Relaxed structures: Pm-3m ErMg(111) on P63/mmc Ru(0001)

1 cell of ErMg(111) on 4 of Ru(0001), with [1-10] along [11-20]; the film is strained by +1.8% and +1.8% in the plane and −0.3% along its normal. The learned potential PET-MAD placed the film on the substrate, for up to three pairs of terminations. DFT then relaxed up to 6 Å on each side of the interface, with the rest of the substrate held and the rest of the film rigid, and the same atoms of each slab alone.

The interface (6 Er, 6 Mg and 24 Ru atoms), relaxed in r2SCAN+rVV10:
36
Lattice="5.3983 0 0 -2.6992 4.6751 0 0 0 38.4" pbc="T T F"
Ru 0.001 1.557 7.232
Ru 2.7 1.557 7.232
Ru -1.349 3.895 7.232
Ru 1.35 3.895 7.232
Ru 1.35 0.779 9.284
Ru 4.049 0.779 9.284
Ru 0 3.117 9.284
Ru 2.699 3.117 9.284
Ru -0.001 1.557 11.436
Ru 2.699 1.557 11.436
Ru -1.35 3.895 11.436
Ru 1.349 3.895 11.436
Ru 1.338 0.8 13.578
Ru 4.035 0.786 13.569
Ru -0.002 3.116 13.577
Ru 2.674 3.115 13.578
Ru -1.356 3.898 15.625
Ru 2.711 1.55 15.711
Ru -0.033 1.55 15.705
Ru 1.339 3.927 15.705
Ru 1.331 0.726 17.734
Ru -0.05 3.144 17.736
Ru 2.735 3.157 17.734
Ru 4.029 0.789 17.94
Er 1.376 2.321 19.848
Mg -1.325 3.88 20.123
Er 4.074 0.762 21.23
Mg 1.353 2.333 22.753
Er -1.338 3.886 23.423
Mg 4.053 0.774 24.67
Er 1.353 2.332 25.748
Mg -1.343 3.89 26.778
Er 4.051 0.77 27.945
Mg 1.354 2.326 29.193
Er -1.346 3.883 29.947
Mg 4.053 0.769 30.983

The strained slab of Pm-3m ErMg(111) alone (6 Er and 6 Mg atoms), relaxed in r2SCAN+rVV10:
12
Lattice="5.3983 0 0 -2.6992 4.6751 0 0 0 25.6" pbc="T T F"
Er 1.388 2.317 7.086
Mg -1.325 3.883 7.986
Er 4.071 0.766 9.027
Mg 1.369 2.325 10.2
Er -1.35 3.893 11.22
Mg 4.038 0.781 12.312
Er 1.339 2.339 13.39
Mg -1.357 3.897 14.42
Er 4.037 0.777 15.587
Mg 1.339 2.333 16.835
Er -1.361 3.89 17.589
Mg 4.038 0.776 18.625

The interface (6 Er, 6 Mg and 24 Ru atoms), relaxed in r2SCAN+rVV10:
36
Lattice="5.3983 0 0 -2.6992 4.6751 0 0 0 38.4" pbc="T T F"
Ru 0.001 1.557 7.126
Ru 2.7 1.557 7.126
Ru -1.349 3.895 7.126
Ru 1.35 3.895 7.126
Ru 1.35 0.779 9.179
Ru 4.049 0.779 9.179
Ru 0 3.117 9.179
Ru 2.699 3.117 9.179
Ru -0.001 1.557 11.33
Ru 2.699 1.557 11.33
Ru -1.35 3.895 11.33
Ru 1.349 3.895 11.33
Ru 1.346 0.778 13.471
Ru 4.035 0.781 13.47
Ru -0.011 3.123 13.47
Ru 2.691 3.119 13.457
Ru -0.002 1.555 15.557
Ru 2.693 1.572 15.585
Ru -1.364 3.889 15.589
Ru 1.353 3.89 15.591
Ru 1.381 0.759 17.64
Ru 4.012 0.762 17.637
Ru -0.005 3.141 17.641
Ru 2.687 3.121 17.731
Mg 0.002 1.525 19.78
Er 0 4.64 20.147
Mg 2.703 3.071 21.403
Er 0.001 1.507 22.811
Mg 0.009 4.618 23.654
Er 2.717 3.055 24.786
Mg 0.018 1.496 25.864
Er 0.018 4.609 26.964
Mg 2.718 3.053 28.041
Er 0.022 1.493 29.204
Mg 0.02 4.611 30.238
Er 2.72 3.048 31.192

The strained slab of Pm-3m ErMg(111) alone (6 Er and 6 Mg atoms), relaxed in r2SCAN+rVV10:
12
Lattice="5.3983 0 0 -2.6992 4.6751 0 0 0 25.6" pbc="T T F"
Mg 0.051 1.404 7.03
Er 0.046 4.524 8.147
Mg 2.75 2.963 8.785
Er 0.054 1.403 10.052
Mg 0.056 4.519 11.243
Er 2.756 2.961 12.211
Mg 0.057 1.403 13.289
Er 0.057 4.516 14.389
Mg 2.758 2.96 15.466
Er 0.062 1.399 16.629
Mg 0.06 4.517 17.663
Er 2.76 2.954 18.617
